Relaxed structures: Pt(111) on Sr-ended SrZrO3(101) (orthorhombic perovskite structure)

The metal film is strained to fit the substrate, and the learned potential PET-MAD placed it. DFT then relaxed the substrate's upper half and the film's two nearest planes, with the rest of the film rigid.

The strained film alone (84 Pt atoms), relaxed in r2SCAN+rVV10:
84
Lattice="0 -8.1875 0 16.4056 0 0 0 0 27.2716" pbc="T T F"
Pt 15.225 -8.153 14.73
Pt 3.508 -7.754 14.73
Pt 8.196 -7.363 14.726
Pt 12.88 -6.97 14.726
Pt 1.165 -6.59 14.723
Pt 5.851 -6.198 14.721
Pt 10.537 -5.805 14.725
Pt 15.225 -5.422 14.72
Pt 3.509 -5.022 14.725
Pt 8.192 -4.639 14.729
Pt 12.879 -4.252 14.724
Pt 1.162 -3.859 14.722
Pt 5.855 -3.468 14.725
Pt 10.539 -3.077 14.721
Pt 15.224 -2.691 14.725
Pt 3.509 -2.302 14.731
Pt 8.196 -1.905 14.725
Pt 12.883 -1.515 14.726
Pt 1.166 -1.13 14.725
Pt 5.85 -0.738 14.725
Pt 10.538 -0.348 14.723
Pt 16.049 -3.968 17.05
Pt 1.986 -7.871 17.058
Pt 6.671 -7.479 17.057
Pt 11.358 -7.092 17.057
Pt 16.051 -6.7 17.058
Pt 4.327 -6.308 17.055
Pt 9.015 -5.926 17.064
Pt 13.707 -5.53 17.059
Pt 1.984 -5.143 17.056
Pt 6.674 -4.75 17.055
Pt 11.361 -4.361 17.055
Pt 4.329 -3.587 17.06
Pt 9.017 -3.191 17.057
Pt 13.705 -2.8 17.061
Pt 1.987 -2.413 17.056
Pt 6.672 -2.022 17.056
Pt 11.361 -1.633 17.055
Pt 16.048 -1.242 17.056
Pt 4.329 -0.851 17.057
Pt 9.016 -0.466 17.061
Pt 13.705 -0.07 17.055
Pt 0.469 -7.962 19.365
Pt 5.157 -7.572 19.365
Pt 9.844 -7.182 19.365
Pt 14.531 -6.793 19.365
Pt 2.813 -6.403 19.365
Pt 7.5 -6.013 19.365
Pt 12.188 -5.623 19.365
Pt 0.469 -5.233 19.365
Pt 5.157 -4.843 19.365
Pt 9.844 -4.453 19.365
Pt 14.531 -4.063 19.365
Pt 2.813 -3.673 19.365
Pt 7.5 -3.284 19.365
Pt 12.188 -2.894 19.365
Pt 0.469 -2.504 19.365
Pt 5.157 -2.114 19.365
Pt 9.844 -1.724 19.365
Pt 14.531 -1.334 19.365
Pt 2.813 -0.944 19.365
Pt 7.5 -0.554 19.365
Pt 12.188 -0.165 19.365
Pt 15.312 -8.092 21.631
Pt 3.594 -7.702 21.631
Pt 8.282 -7.312 21.631
Pt 12.969 -6.922 21.631
Pt 1.251 -6.533 21.631
Pt 5.938 -6.143 21.631
Pt 10.625 -5.753 21.631
Pt 15.312 -5.363 21.631
Pt 3.594 -4.973 21.631
Pt 8.282 -4.583 21.631
Pt 12.969 -4.193 21.631
Pt 1.251 -3.803 21.631
Pt 5.938 -3.413 21.631
Pt 10.625 -3.024 21.631
Pt 15.312 -2.634 21.631
Pt 3.594 -2.244 21.631
Pt 8.282 -1.854 21.631
Pt 12.969 -1.464 21.631
Pt 1.251 -1.074 21.631
Pt 5.938 -0.684 21.631
Pt 10.625 -0.294 21.631

The substrate's slab alone (48 O, 16 Sr and 16 Zr atoms), relaxed in r2SCAN+rVV10:
80
Lattice="0 -8.1875 0 16.4056 0 0 0 0 27.2716" pbc="T T F"
O 4.224 -6.146 5.5
O 12.426 -6.146 5.5
O 2.16 -3.95 5.731
O 10.363 -3.95 5.731
O 8.1 -2.052 5.691
O 16.303 -2.052 5.691
O 2.164 -0.163 5.724
O 10.367 -0.163 5.724
Zr 4.196 -8.124 5.964
Zr 12.399 -8.124 5.964
Zr 4.192 -4.167 5.963
Zr 12.395 -4.167 5.963
Zr 0.12 -4.082 5.985
Zr 8.323 -4.082 5.985
Zr 0.126 -0.016 5.985
Zr 8.329 -0.016 5.985
O 4.343 -2.051 6.148
O 12.546 -2.051 6.148
O 0.217 -6.143 6.198
O 8.42 -6.143 6.198
O 6.255 -8.082 6.282
O 14.457 -8.082 6.282
O 6.255 -4.208 6.287
O 14.458 -4.208 6.287
Sr 2.253 -2.051 7.576
Sr 10.456 -2.051 7.576
Sr 6.393 -2.047 7.815
Sr 14.596 -2.047 7.815
O 3.889 -7.863 7.914
O 12.092 -7.863 7.914
O 3.889 -4.418 7.914
O 12.092 -4.418 7.914
O 0.383 -3.769 7.916
O 8.586 -3.769 7.916
O 0.383 -0.325 7.916
O 8.586 -0.325 7.916
Sr 6.082 -6.141 8.014
Sr 14.284 -6.141 8.014
Sr 2.035 -6.141 8.07
Sr 10.238 -6.141 8.07
O 7.948 -6.14 9.675
O 16.151 -6.14 9.675
O 3.722 -2.046 9.722
O 11.925 -2.046 9.722
O 6.225 -3.711 9.774
O 14.428 -3.711 9.774
O 6.225 -0.381 9.774
O 14.428 -0.381 9.774
Zr 4.165 -8.186 10.015
Zr 12.368 -8.186 10.015
Zr 0.083 -4.069 10.03
Zr 4.166 -4.094 10.015
Zr 8.286 -4.069 10.03
Zr 12.369 -4.094 10.015
Zr 0.083 -0.024 10.03
Zr 8.286 -0.024 10.03
O 2.116 -7.763 10.214
O 10.319 -7.763 10.214
O 4.606 -6.14 10.169
O 12.809 -6.14 10.169
O 2.116 -4.515 10.215
O 10.319 -4.515 10.215
O 0.362 -2.046 10.441
O 8.565 -2.046 10.441
Sr 2.435 -2.047 11.838
Sr 6.214 -2.046 11.777
Sr 10.638 -2.048 11.838
Sr 14.417 -2.046 11.777
Sr 6.317 -6.14 11.893
Sr 14.52 -6.14 11.893
O 8.084 -7.814 12.032
O 16.287 -7.814 12.032
Sr 1.787 -6.14 11.982
Sr 9.99 -6.14 11.982
O 8.084 -4.464 12.033
O 16.287 -4.464 12.033
O 4.311 -3.724 12.006
O 12.514 -3.724 12.006
O 4.311 -0.369 12.006
O 12.513 -0.369 12.006

The strained film alone (84 Pt atoms), relaxed in r2SCAN+rVV10:
84
Lattice="0 -8.1875 0 16.4056 0 0 0 0 27.2716" pbc="T T F"
Pt 8.246 -8.012 14.106
Pt 12.934 -7.622 14.106
Pt 1.215 -7.232 14.106
Pt 5.903 -6.842 14.106
Pt 10.59 -6.452 14.106
Pt 15.277 -6.063 14.106
Pt 3.559 -5.673 14.106
Pt 8.246 -5.283 14.106
Pt 12.934 -4.893 14.106
Pt 1.215 -4.503 14.106
Pt 5.903 -4.113 14.106
Pt 10.59 -3.723 14.106
Pt 15.277 -3.333 14.106
Pt 3.559 -2.944 14.106
Pt 8.246 -2.554 14.106
Pt 12.934 -2.164 14.106
Pt 1.215 -1.774 14.106
Pt 5.903 -1.384 14.106
Pt 10.59 -0.994 14.106
Pt 15.277 -0.604 14.106
Pt 3.559 -0.214 14.106
Pt 2.236 -8.122 16.469
Pt 6.923 -7.732 16.469
Pt 11.61 -7.342 16.469
Pt 16.298 -6.952 16.469
Pt 4.579 -6.562 16.469
Pt 9.267 -6.172 16.469
Pt 13.954 -5.782 16.469
Pt 2.236 -5.392 16.469
Pt 6.923 -5.003 16.469
Pt 11.61 -4.613 16.469
Pt 16.298 -4.223 16.469
Pt 4.579 -3.833 16.469
Pt 9.267 -3.443 16.469
Pt 13.954 -3.053 16.469
Pt 2.236 -2.663 16.469
Pt 6.923 -2.273 16.469
Pt 11.61 -1.884 16.469
Pt 16.298 -1.494 16.469
Pt 4.579 -1.104 16.469
Pt 9.267 -0.714 16.469
Pt 13.954 -0.324 16.469
Pt 0.912 -7.828 18.81
Pt 5.6 -7.438 18.81
Pt 10.287 -7.048 18.81
Pt 14.974 -6.659 18.81
Pt 3.256 -6.269 18.81
Pt 7.943 -5.879 18.81
Pt 12.631 -5.489 18.81
Pt 0.912 -5.099 18.81
Pt 5.6 -4.709 18.81
Pt 10.287 -4.319 18.81
Pt 14.974 -3.929 18.81
Pt 3.256 -3.54 18.81
Pt 7.943 -3.15 18.81
Pt 12.631 -2.76 18.81
Pt 0.912 -2.37 18.81
Pt 5.6 -1.98 18.81
Pt 10.287 -1.59 18.81
Pt 14.974 -1.2 18.81
Pt 3.256 -0.81 18.81
Pt 7.943 -0.421 18.81
Pt 12.631 -0.031 18.81
Pt 15.755 -7.958 21.076
Pt 4.037 -7.568 21.076
Pt 8.725 -7.178 21.076
Pt 13.412 -6.788 21.076
Pt 1.694 -6.399 21.076
Pt 6.381 -6.009 21.076
Pt 11.068 -5.619 21.076
Pt 15.755 -5.229 21.076
Pt 4.037 -4.839 21.076
Pt 8.725 -4.449 21.076
Pt 13.412 -4.059 21.076
Pt 1.694 -3.67 21.076
Pt 6.381 -3.28 21.076
Pt 11.068 -2.89 21.076
Pt 15.755 -2.5 21.076
Pt 4.037 -2.11 21.076
Pt 8.725 -1.72 21.076
Pt 13.412 -1.33 21.076
Pt 1.694 -0.94 21.076
Pt 6.381 -0.55 21.076
Pt 11.068 -0.161 21.076
